Relaxed structures from a DFT study of an O vacancy near the interface of amorphous Al2O3 on amorphous InGaZn4O7

They can include metastable forms and reference structures, such as a clean host or a free molecule. Learned potentials proposed many of the starting structures, and made any amorphous part.

A reaction's end (Al52Ga11H2In11O154Zn44), relaxed in r2SCAN:
274
Lattice="11 0 0 0 11 0 0 0 25.5228" pbc="T T T"
O 2.222 0.307 0.01
Al 3.662 1.345 0.05
O 5.55 3.878 0.149
Zn 3.59 4.389 0.058
Zn 0.601 1.321 0.195
O 8.599 7.732 0.179
Al 10.708 4.571 0.355
Zn 2.249 6.944 0.408
Zn 5.12 8.648 0.375
Ga 6.696 0.485 0.507
Zn 10.551 7.902 0.461
O 7.043 9.715 0.575
In 7.602 5.804 0.66
O 3.241 8.822 0.813
Zn 8.691 2.286 1.416
O 6.063 7.202 1.41
O 3.005 5.571 1.48
O 4.021 1.863 1.705
O 10.479 1.536 1.822
O 7.855 3.984 2.046
O 6.95 1.333 2.122
O 10.883 4.457 2.145
O 0.903 7.582 2.103
In 7.789 8.44 2.123
In 5.826 3.179 2.207
Zn 4.489 6.563 2.337
Zn 1.352 5.689 2.64
O 8.764 6.609 2.629
Zn 2.385 8.874 2.662
Zn 10.746 10.877 2.785
O 9.579 9.348 2.94
Ga 3.093 0.942 3.041
O 1.71 10.671 3.048
Zn 0.364 2.758 3.176
O 5.043 4.93 3.21
Zn 10.482 7.633 3.548
O 3.827 7.879 3.646
O 6.981 9.576 3.645
In 9.033 4.796 3.678
O 2.213 2.445 3.76
O 4.433 10.989 3.847
Zn 6.334 0.623 3.862
O 5.559 2.557 4.307
In 3.585 3.898 4.364
O 1.988 5.388 4.492
Zn 5.33 8.9 4.457
Ga 8.675 10 4.598
O 10.225 3.29 4.706
O 10.295 0.143 4.782
Zn 5.795 5.757 4.819
O 0.967 8.351 4.826
O 10.063 6.194 5.119
Zn 2.631 7.242 5.096
Zn 1.036 10.302 5.159
O 7.599 5.002 5.271
O 7.691 0.416 5.367
O 6.386 7.372 5.587
Zn 4.292 0.412 5.739
O 8.967 8.573 5.738
Zn 9.45 1.598 5.885
In 0.492 4.654 5.944
Ga 8.164 6.814 5.926
H 2.965 2.385 5.996
O 4.612 4.669 6.003
O 2.425 0.176 6.194
In 6.463 3.233 6.151
O 5.121 9.709 6.212
H 3.53 2.696 6.382
In 10.79 7.918 6.567
O 3.25 7.714 6.856
Zn 6.674 10.779 6.928
O 5.415 1.432 7.008
O 8.206 2.484 7.135
Zn 5.35 8.11 7.257
Zn 1.485 1.31 7.352
O 0.737 9.499 7.482
Zn 2.779 9.545 7.453
O 10.64 1.424 7.622
O 0.531 6.255 7.565
O 8.653 6.868 7.763
Zn 4.587 5.074 7.924
O 6.178 4.018 8.16
Ga 1.736 3.89 8.304
Zn 2.324 6.797 8.265
O 5.511 6.709 8.549
O 6.746 9.61 8.464
Zn 4.247 1.222 8.558
Zn 9.684 2.879 8.559
Zn 10.9 10.746 8.671
O 2.537 2.199 8.761
Zn 6.984 2.362 8.771
Zn 7.218 5.614 8.836
O 3.804 10.348 8.913
O 2.997 5.059 9.043
Zn 10.167 5.743 8.969
In 8.324 8.47 9.184
O 8.717 4.489 9.346
O 0.314 3.94 9.469
O 9.44 10.125 9.771
O 5.665 1.412 9.918
O 2.359 7.744 9.89
O 8.523 2.055 10.073
Zn 5.682 10.245 10.084
O 1.131 0.018 10.208
O 10.368 7.178 10.275
Zn 5.457 7.283 10.393
O 7.459 7.079 10.458
In 2.813 9.649 10.695
Ga 8.507 0.41 10.872
In 2.098 1.763 10.905
Ga 8.383 3.702 11.103
Zn 3.404 5.118 11.14
Ga 1.028 7.295 11.051
O 4.734 8.869 11.242
O 6.559 3.925 11.337
Ga 5.368 2.497 11.369
O 3.659 3.2 11.43
Zn 0.376 4.417 11.389
Zn 10.764 10.037 11.439
O 7.105 10.436 11.413
O 3.415 0.364 11.809
O 9.567 4.955 11.842
Zn 8.923 6.966 11.763
O 4.866 6.14 11.931
O 1.663 5.796 12.032
O 1.153 8.85 12.035
O 9.761 0.468 12.201
O 0.719 2.683 12.178
O 9.357 8.67 12.67
Zn 6.415 5.327 12.756
O 8.419 2.655 12.868
Zn 4.702 7.854 12.969
Zn 7.694 9.584 13.032
O 5.59 1.662 13.113
Ga 10.162 2.031 13.148
Al 4.082 0.553 13.403
O 7.957 6.249 13.604
Zn 10.975 8.6 13.696
Zn 9.627 5.301 13.793
O 2.977 7.549 13.86
Al 1.98 6.081 13.993
Ga 7.085 2.437 14.103
Zn 1.574 2.69 14.122
Zn 4.302 3.272 14.077
O 6.301 8.332 14.105
O 2.714 4.44 14.207
O 0.19 6.682 14.213
O 3.187 1.672 14.327
O 6.17 4.094 14.329
O 4.199 10.002 14.321
O 0.182 1.275 14.43
O 10.481 3.742 14.382
O 7.178 10.651 14.608
O 1.214 9.636 14.828
Al 2.834 8.931 14.93
Al 7.544 7.33 14.969
Al 5.754 9.775 15.254
Al 0.354 0.014 15.552
O 7.782 1.902 15.753
O 9.025 7.837 15.837
Al 8.114 0.192 15.967
O 4.334 5.712 15.998
O 1.8 6.012 15.961
Al 0.171 6.718 16.041
O 9.7 10.431 15.951
Al 10.74 3.774 16.098
Al 2.937 4.462 16.127
Al 5.883 4.788 16.053
O 1.478 3.266 16.244
O 4.585 3.265 16.156
O 6.811 6.382 16.237
O 5.306 0.167 16.555
O 10.09 5.423 16.578
O 3.172 8.425 16.578
O 6.347 8.907 16.696
O 7.385 4.162 16.98
Al 9.722 8.973 16.963
O 0.902 0.533 17.062
Al 4.826 1.796 17.096
O 0.322 8.193 17.065
O 9.84 2.864 17.239
Al 3.515 6.504 17.407
Al 1.609 2.004 17.515
Al 7.952 2.537 17.519
Al 8.536 5.379 17.532
O 7.728 0.026 17.719
Al 6.421 7.467 17.795
Al 1.917 8.66 17.826
O 3.277 1.547 17.937
O 3.054 4.742 17.917
Al 6.071 10.253 17.973
O 6.159 2.335 18.199
O 5.027 6.558 18.436
O 7.782 6.611 18.572
O 2.426 7.208 18.627
O 9.48 9.439 18.666
O 2.22 10.041 18.841
O 1.09 2.945 18.916
O 8.779 1.908 19.1
Al 10.194 3.078 19.1
O 9.174 4.582 19.086
O 5.988 8.828 19.08
Al 8.939 0.146 19.235
Al 3.327 0.353 19.248
O 5.086 0.136 19.326
Al 2.508 4.184 19.469
Al 5.744 3.098 19.716
O 3.943 3.108 20.096
O 6.462 4.69 20.056
O 1.149 5.294 20.08
Al 5.204 5.933 20.08
Al 10.011 8.509 20.058
Al 8.195 5.628 20.151
O 0.738 8.411 20.151
O 10.688 0.253 20.266
Al 2.039 6.964 20.34
Al 1.193 10.143 20.427
O 9.353 6.995 20.462
O 3.583 5.584 20.64
Al 5.052 8.646 20.574
O 7.764 10.805 20.56
O 2.459 0.425 20.798
Al 6.111 0.344 20.852
O 10.541 3.03 20.946
O 3.323 8.339 20.988
O 5.906 2.066 21.145
O 5.874 7.159 21.189
Al 0.589 4.355 21.43
O 9.536 9.185 21.647
Al 10.761 1.428 21.671
O 5.314 9.987 21.666
Al 4.254 2.63 21.843
O 8.396 5.545 22.023
O 2.209 3.751 22.055
O 1.853 6.641 22.154
Al 9.057 7.295 22.189
Al 8.421 10.48 22.231
O 0.973 10.059 22.368
O 9.254 1.121 22.526
Al 3.306 5.334 22.513
Al 2.369 0.31 22.592
O 3.975 1.147 22.784
O 4.731 4.08 22.809
Al 2.994 8.065 22.765
O 1.083 1.608 22.948
O 6.86 0.319 23.008
O 10.814 4.809 22.972
O 7.659 7.928 23.011
Al 5.997 7.215 23.084
O 4.235 6.823 23.165
Al 8.983 4.576 23.336
O 10.463 7.49 23.282
O 7.577 3.376 23.387
Al 10.642 9.306 23.386
Al 5.097 10.563 23.393
O 3.28 9.839 23.505
Al 7.923 1.658 23.551
Al 0.844 6.353 23.673
Al 1.669 3.258 23.785
O 8.991 9.94 23.903
Al 6.065 4.214 23.981
O 2.306 5.084 24.102
O 5.781 8.863 24.093
O 6.561 5.874 24.206
O 1.973 7.851 24.256
Al 7.734 8.872 24.56
O 3.045 2.732 24.775
Al 2.157 9.555 25.037
O 5.088 0.403 25.094
O 0.42 3.152 25.114
O 9.105 4.727 25.119
O 0.33 9.534 25.102
O 8.054 1.48 25.276
O 0.363 6.139 25.439

A reaction's end (Al52Ga11H2In11O154Zn44), relaxed in r2SCAN:
274
Lattice="11 0 0 0 11 0 0 0 25.5228" pbc="T T T"
Al 3.611 1.348 0.043
Zn 3.538 4.398 0.061
Zn 0.544 1.314 0.174
O 5.496 3.9 0.16
O 8.555 7.75 0.163
Al 10.668 4.579 0.343
Zn 2.206 6.955 0.426
Zn 10.497 7.899 0.441
Zn 5.059 8.639 0.358
Ga 6.643 0.484 0.49
O 7.001 9.719 0.573
In 7.537 5.804 0.651
O 3.184 8.828 0.82
Zn 8.637 2.258 1.42
O 5.969 7.208 1.387
O 2.95 5.57 1.496
O 3.945 1.869 1.704
O 10.431 1.509 1.806
O 7.759 3.92 2.027
O 6.867 1.327 2.107
O 10.837 4.468 2.127
O 0.864 7.574 2.131
In 7.726 8.426 2.114
In 5.726 3.168 2.23
Zn 4.45 6.534 2.363
O 8.563 6.528 2.51
Zn 1.313 5.673 2.656
Zn 2.361 8.876 2.681
Zn 10.722 10.872 2.814
Ga 3.037 0.935 3.043
O 9.528 9.332 2.962
Zn 0.323 2.761 3.128
O 1.669 10.663 3.052
O 4.946 4.9 3.281
In 8.903 4.788 3.604
Zn 10.521 7.72 3.589
O 3.771 7.85 3.672
O 6.934 9.53 3.663
Zn 6.3 0.557 3.804
O 2.155 2.43 3.798
O 4.392 10.949 3.796
O 5.43 2.506 4.355
In 3.508 3.849 4.484
Zn 5.238 8.93 4.47
O 10.131 3.289 4.594
O 1.863 5.354 4.565
Ga 8.641 10.009 4.606
O 10.281 0.149 4.795
Zn 5.748 5.756 4.863
O 0.956 8.39 4.885
O 9.903 6.337 4.971
Zn 2.581 7.234 5.141
O 7.644 0.443 5.296
O 7.555 4.982 5.278
Zn 1.026 10.363 5.287
Zn 4.329 0.588 5.649
O 6.384 7.383 5.596
Zn 9.456 1.624 5.849
In 0.189 4.819 5.83
O 8.943 8.67 5.835
Ga 8.165 6.87 5.911
O 4.573 4.646 6.062
O 2.48 0.358 6.17
In 6.452 3.221 6.158
O 5.045 9.791 6.212
In 10.782 8.014 6.654
O 3.337 7.738 6.84
H 1.865 3.588 6.948
Zn 6.662 10.847 6.898
O 5.391 1.483 7.026
O 8.157 2.359 7.127
H 10.228 4.121 7.147
Zn 1.585 1.601 7.24
Zn 5.424 8.188 7.266
Zn 2.946 9.637 7.344
O 0.676 6.284 7.442
O 0.852 9.598 7.415
O 10.745 1.502 7.588
O 8.789 6.902 7.731
Zn 4.717 5.144 7.942
O 6.284 4.057 8.161
Zn 2.412 6.843 8.248
Zn 9.685 2.964 8.409
O 6.775 9.626 8.4
O 5.637 6.766 8.542
Zn 4.291 1.194 8.59
Ga 2.01 3.865 8.596
Zn 0.057 10.859 8.647
Zn 7.021 2.373 8.796
Zn 7.333 5.643 8.846
O 2.615 2.138 8.935
Zn 10.308 5.726 8.916
O 3.886 10.319 8.925
O 3.184 5.141 9.133
In 8.366 8.519 9.152
O 8.812 4.51 9.365
O 0.473 4.071 9.505
O 9.545 10.148 9.682
O 5.725 1.415 9.94
O 2.421 7.73 9.896
O 8.606 2.071 10.043
Zn 5.731 10.237 10.074
O 10.466 7.156 10.244
O 1.191 10.99 10.257
O 7.552 7.103 10.431
Zn 5.546 7.287 10.403
In 2.873 9.626 10.687
Ga 8.595 0.408 10.802
In 2.155 1.708 11.028
Ga 8.458 3.696 11.093
Ga 1.101 7.277 11.061
Zn 3.49 5.134 11.233
O 4.8 8.861 11.249
O 6.628 3.921 11.337
O 7.223 10.371 11.325
Ga 5.433 2.497 11.392
Zn 0.435 4.431 11.439
Zn 10.802 9.992 11.412
O 3.726 3.206 11.525
Zn 9.012 6.956 11.728
O 3.511 0.324 11.818
O 9.621 4.958 11.861
O 4.964 6.156 11.953
O 1.213 8.83 12.045
O 1.735 5.799 12.071
O 9.805 0.446 12.173
O 0.743 2.681 12.197
O 9.423 8.661 12.644
Zn 6.498 5.316 12.765
O 8.461 2.646 12.87
Zn 4.752 7.862 12.982
Zn 7.761 9.595 13.01
O 5.651 1.637 13.124
Ga 10.189 1.998 13.141
Al 4.142 0.545 13.421
O 8.012 6.25 13.614
Zn 0.032 8.593 13.692
Zn 9.669 5.298 13.81
O 3.031 7.547 13.884
Zn 4.314 3.282 14.04
Al 2.022 6.089 14.027
Ga 7.124 2.437 14.108
O 6.356 8.338 14.102
Zn 1.578 2.694 14.166
O 2.728 4.44 14.234
O 0.233 6.681 14.235
O 3.204 1.675 14.285
O 6.191 4.085 14.326
O 4.242 9.996 14.334
O 0.203 1.255 14.43
O 10.516 3.735 14.402
O 7.226 10.65 14.596
O 1.252 9.634 14.839
Al 2.874 8.934 14.947
Al 7.579 7.326 14.973
Al 5.804 9.772 15.248
Al 0.375 0.002 15.562
O 7.805 1.902 15.76
O 9.054 7.828 15.846
Al 8.14 0.194 15.971
Al 5.9 4.785 16.049
O 4.352 5.703 16.009
O 1.836 6.025 15.998
O 9.72 10.425 15.958
O 4.589 3.254 16.144
Al 10.753 3.777 16.118
Al 2.971 4.44 16.144
Al 0.195 6.72 16.061
O 6.828 6.382 16.234
O 1.492 3.263 16.26
O 5.331 0.171 16.547
O 10.109 5.426 16.594
O 3.196 8.43 16.596
O 6.376 8.911 16.698
O 7.396 4.161 16.977
Al 9.735 8.97 16.973
O 0.91 0.535 17.071
Al 4.833 1.792 17.095
O 0.338 8.202 17.074
O 9.849 2.862 17.251
Al 3.503 6.5 17.402
Al 1.613 2.004 17.534
Al 7.956 2.537 17.527
Al 8.538 5.387 17.532
O 7.738 0.032 17.72
Al 6.415 7.468 17.796
Al 1.93 8.665 17.834
O 3.284 1.543 17.937
O 3.068 4.73 17.932
Al 6.08 10.258 17.973
O 6.158 2.342 18.199
O 5.018 6.565 18.435
O 7.776 6.613 18.574
O 2.42 7.205 18.631
O 9.475 9.437 18.671
O 2.221 10.044 18.85
O 1.088 2.944 18.93
O 8.773 1.912 19.108
Al 10.189 3.082 19.107
O 9.165 4.585 19.088
O 5.974 8.832 19.076
Al 8.936 0.149 19.24
O 5.087 0.144 19.322
Al 3.326 0.358 19.256
Al 2.502 4.189 19.486
Al 5.732 3.097 19.717
O 3.931 3.1 20.105
O 6.446 4.691 20.053
O 1.128 5.301 20.074
Al 8.178 5.628 20.15
Al 5.183 5.932 20.076
Al 10 8.507 20.064
O 0.726 8.415 20.153
O 10.674 0.259 20.266
Al 2.019 6.967 20.339
Al 1.181 10.149 20.428
O 9.342 6.992 20.469
O 3.563 5.577 20.639
Al 5.03 8.645 20.567
O 7.751 10.804 20.556
O 2.444 0.429 20.801
Al 6.1 0.344 20.857
O 10.521 3.039 20.949
O 3.303 8.336 20.989
O 5.899 2.067 21.148
O 5.849 7.16 21.185
Al 0.559 4.372 21.429
O 9.518 9.188 21.647
Al 10.736 1.436 21.671
O 5.287 9.989 21.658
Al 4.25 2.624 21.846
O 8.363 5.549 22.023
O 2.173 3.764 22.052
O 1.827 6.642 22.152
Al 9.028 7.296 22.192
Al 8.4 10.483 22.228
O 0.948 10.066 22.37
O 9.226 1.129 22.522
Al 3.277 5.332 22.513
Al 2.342 0.315 22.594
O 3.954 1.146 22.783
O 4.701 4.077 22.811
Al 2.97 8.065 22.765
O 1.056 1.613 22.946
O 6.83 0.319 22.998
O 10.779 4.818 22.972
O 7.628 7.94 23.002
Al 5.969 7.218 23.077
O 4.208 6.821 23.163
Al 8.944 4.581 23.338
O 10.434 7.495 23.283
O 7.539 3.378 23.393
Al 10.611 9.31 23.381
Al 5.061 10.563 23.385
Al 7.889 1.661 23.545
O 3.251 9.838 23.502
Al 0.817 6.359 23.673
Al 1.634 3.264 23.78
O 8.961 9.949 23.898
Al 6.025 4.216 23.991
O 2.272 5.089 24.103
O 5.745 8.868 24.086
O 6.531 5.875 24.197
O 1.946 7.85 24.256
Al 7.697 8.885 24.554
O 3.011 2.738 24.766
Al 2.116 9.555 25.032
O 5.037 0.406 25.087
O 0.382 3.156 25.108
O 9.063 4.736 25.117
O 0.291 9.53 25.1
O 8.01 1.471 25.269
O 0.331 6.15 25.439
O 2.174 0.312 25.509

A reaction's end (Al52Ga11H2In11O154Zn44), relaxed in HSE06:
274
Lattice="11 0 0 0 11 0 0 0 25.5228" pbc="T T T"
Al 3.66 1.338 0.028
Zn 3.592 4.384 0.045
O 5.548 3.868 0.141
Zn 0.603 1.332 0.172
O 8.598 7.741 0.174
Al 10.717 4.579 0.335
Zn 2.241 6.955 0.395
Zn 10.553 7.905 0.437
Zn 5.124 8.646 0.36
Ga 6.693 0.486 0.488
O 7.042 9.717 0.561
In 7.619 5.818 0.657
O 3.237 8.823 0.789
Zn 8.688 2.285 1.401
O 6.068 7.205 1.399
O 3.014 5.585 1.455
O 4.023 1.847 1.683
O 10.484 1.537 1.807
O 7.858 3.989 2.04
O 6.94 1.338 2.099
O 10.897 4.465 2.119
O 0.903 7.579 2.099
In 7.79 8.444 2.106
In 5.833 3.184 2.196
Zn 4.493 6.563 2.33
Zn 1.369 5.687 2.624
O 8.742 6.604 2.61
Zn 2.387 8.879 2.637
Zn 10.745 10.881 2.777
O 9.572 9.35 2.924
Ga 3.098 0.95 3.027
O 1.716 10.677 3.04
Zn 0.365 2.774 3.157
O 5.031 4.921 3.198
Zn 10.48 7.643 3.541
O 3.826 7.885 3.635
O 6.984 9.572 3.622
O 2.229 2.462 3.735
In 9.03 4.806 3.668
O 4.432 0.019 3.857
Zn 6.332 0.64 3.853
O 5.591 2.58 4.294
In 3.587 3.903 4.358
Zn 5.342 8.899 4.446
O 1.996 5.386 4.486
Ga 8.668 9.994 4.581
O 10.227 3.308 4.686
O 10.283 0.138 4.767
Zn 5.806 5.724 4.813
O 0.959 8.356 4.83
O 10.071 6.189 5.096
Zn 2.625 7.256 5.086
Zn 1.023 10.305 5.151
O 7.612 5.007 5.269
O 7.69 0.402 5.357
O 6.371 7.356 5.572
O 8.97 8.554 5.701
Zn 4.255 0.381 5.752
Zn 9.437 1.586 5.887
In 0.493 4.656 5.925
Ga 8.149 6.817 5.915
H 2.951 2.383 5.965
O 4.612 4.649 5.996
O 2.389 0.173 6.212
In 6.453 3.219 6.154
O 5.129 9.701 6.2
H 3.526 2.674 6.358
In 10.778 7.907 6.55
O 3.223 7.72 6.861
Zn 6.652 10.792 6.919
O 5.384 1.436 6.998
O 8.183 2.472 7.132
Zn 5.302 8.087 7.227
Zn 1.47 1.351 7.348
O 0.511 6.251 7.548
O 0.694 9.475 7.491
Zn 2.721 9.545 7.481
O 10.624 1.417 7.627
O 8.639 6.894 7.752
Zn 4.592 5.08 7.922
O 6.183 4.029 8.145
Ga 1.728 3.901 8.321
Zn 2.293 6.8 8.274
O 5.516 6.72 8.547
O 6.748 9.665 8.482
Zn 4.235 1.221 8.565
Zn 9.671 2.875 8.563
Zn 10.891 10.741 8.679
O 2.519 2.208 8.773
Zn 6.974 2.383 8.787
Zn 7.227 5.624 8.821
O 3.776 10.352 8.915
O 2.995 5.067 9.03
Zn 10.17 5.747 8.987
In 8.286 8.49 9.157
O 8.71 4.49 9.355
O 0.307 3.957 9.476
O 9.428 10.107 9.774
O 5.651 1.425 9.925
O 2.355 7.755 9.895
O 8.514 2.057 10.083
Zn 5.684 10.265 10.107
O 1.133 0.013 10.212
O 10.403 7.145 10.313
O 7.474 7.105 10.447
Zn 5.467 7.286 10.399
In 2.813 9.653 10.698
Ga 8.514 0.407 10.871
In 2.095 1.75 10.917
Ga 8.38 3.699 11.114
Ga 1.055 7.29 11.078
Zn 3.413 5.108 11.168
O 4.73 8.874 11.238
Ga 5.36 2.488 11.389
O 3.654 3.188 11.421
O 6.56 3.906 11.366
Zn 0.369 4.417 11.408
Zn 10.756 10.011 11.433
O 7.109 10.462 11.436
O 3.412 0.361 11.821
Zn 8.933 6.978 11.758
O 9.557 4.943 11.859
O 4.88 6.145 11.937
O 1.165 8.851 12.046
O 1.676 5.789 12.052
O 9.778 0.47 12.181
O 0.721 2.675 12.18
O 9.37 8.676 12.681
Zn 6.417 5.317 12.78
O 8.428 2.644 12.892
Zn 4.699 7.865 12.973
Zn 7.706 9.593 13.045
O 5.582 1.664 13.134
Ga 10.169 2.015 13.146
Al 4.073 0.553 13.416
O 7.958 6.255 13.619
Zn 10.992 8.596 13.709
Zn 9.628 5.303 13.807
O 2.981 7.553 13.881
Al 1.992 6.081 14.022
Ga 7.09 2.431 14.12
Zn 1.562 2.698 14.139
Zn 4.303 3.256 14.124
O 6.305 8.341 14.112
O 2.722 4.442 14.23
O 0.204 6.684 14.236
O 3.173 1.67 14.326
O 4.199 10.006 14.339
O 0.17 1.275 14.444
O 10.505 3.752 14.397
O 6.172 4.082 14.351
O 7.185 10.652 14.627
O 1.218 9.645 14.85
Al 7.537 7.334 14.982
Al 2.834 8.935 14.951
Al 5.76 9.778 15.263
Al 0.354 0.022 15.571
O 7.782 1.897 15.774
O 9.011 7.845 15.852
Al 8.111 0.188 15.991
O 4.334 5.701 16.016
O 1.809 6.012 15.982
O 9.702 10.435 15.97
Al 10.752 3.785 16.11
Al 2.942 4.46 16.147
Al 5.886 4.786 16.069
Al 0.184 6.716 16.058
O 4.59 3.258 16.182
O 6.797 6.384 16.24
O 1.484 3.272 16.262
O 5.315 0.169 16.57
O 10.095 5.431 16.59
O 3.166 8.421 16.592
O 6.338 8.903 16.703
O 7.39 4.167 16.986
Al 9.721 8.972 16.971
O 0.902 0.552 17.072
Al 4.838 1.79 17.125
O 0.319 8.191 17.074
O 9.843 2.889 17.249
Al 3.512 6.5 17.416
Al 1.618 2.012 17.531
Al 7.961 2.547 17.526
Al 8.548 5.37 17.548
O 7.729 0.007 17.735
Al 6.419 7.461 17.797
Al 1.912 8.653 17.838
O 3.058 4.741 17.932
O 3.282 1.542 17.951
Al 6.075 10.245 17.979
O 6.171 2.34 18.215
O 5.023 6.564 18.444
O 7.78 6.601 18.571
O 2.42 7.202 18.632
O 9.489 9.439 18.673
O 2.216 10.038 18.843
O 1.094 2.951 18.927
O 8.795 1.899 19.087
Al 10.2 3.078 19.104
O 9.173 4.58 19.102
O 5.994 8.823 19.084
Al 8.942 0.14 19.237
Al 3.328 0.341 19.25
O 5.088 0.13 19.327
Al 2.516 4.187 19.484
Al 5.746 3.102 19.727
O 3.95 3.113 20.104
O 6.461 4.694 20.062
O 1.154 5.293 20.086
Al 5.204 5.935 20.083
Al 10.016 8.512 20.064
Al 8.191 5.633 20.154
O 0.742 8.411 20.155
O 10.688 0.249 20.268
Al 2.046 6.959 20.343
Al 1.191 10.144 20.429
O 9.341 7.005 20.46
O 3.586 5.581 20.642
Al 5.061 8.642 20.575
O 7.769 10.809 20.562
O 2.459 0.419 20.795
Al 6.115 0.344 20.852
O 10.544 3.025 20.946
O 3.334 8.33 20.984
O 5.906 2.064 21.147
O 5.878 7.157 21.192
Al 0.592 4.348 21.428
O 9.538 9.186 21.649
Al 10.766 1.423 21.668
O 5.318 9.987 21.66
Al 4.258 2.629 21.846
O 2.213 3.75 22.047
O 8.402 5.547 22.02
O 1.862 6.638 22.147
Al 9.057 7.296 22.187
Al 8.428 10.486 22.228
O 0.969 10.07 22.364
O 9.259 1.122 22.525
Al 3.308 5.331 22.509
Al 2.368 0.312 22.586
O 3.973 1.145 22.779
O 4.734 4.075 22.814
Al 3.007 8.058 22.755
O 1.087 1.612 22.938
O 6.864 0.32 22.997
O 10.815 4.81 22.963
O 7.663 7.921 23.013
Al 6.003 7.209 23.082
O 4.242 6.816 23.162
Al 8.986 4.583 23.334
O 10.467 7.489 23.268
O 7.586 3.38 23.387
Al 10.642 9.303 23.372
Al 5.097 10.56 23.381
Al 7.923 1.66 23.539
O 3.283 9.836 23.487
Al 0.849 6.353 23.657
Al 1.671 3.263 23.773
O 8.992 9.938 23.895
Al 6.072 4.214 23.984
O 2.307 5.082 24.09
O 5.784 8.861 24.079
O 6.566 5.871 24.211
O 1.977 7.852 24.234
Al 7.733 8.874 24.55
O 3.034 2.728 24.772
Al 2.156 9.554 25.01
O 5.087 0.399 25.078
O 0.417 3.16 25.094
O 9.11 4.739 25.113
O 0.333 9.528 25.082
O 8.048 1.479 25.26
O 0.368 6.147 25.42
O 2.218 0.305 25.503
